Relaxed structures: InSnO3Br

In InSnO3Br, a fraction x of the Br atoms was replaced by I. Every composition used one cell of 12 atoms with 2 of these sites, and the atoms and the lattice relaxed.

InSnO3I (Pmmm), relaxed in PBEsol (VASP):
{"group": "Pmmm", "cell": {"a": 3.732, "b": 4.131, "c": 6.613}, "sites": [["I", "1c", 0, 0, 0.5], ["In", "1h", 0.5, 0.5, 0.5], ["O", "1a", 0, 0, 0], ["O", "2t", 0.5, 0.5, 0.1926], ["Sn", "1e", 0, 0.5, 0]]}
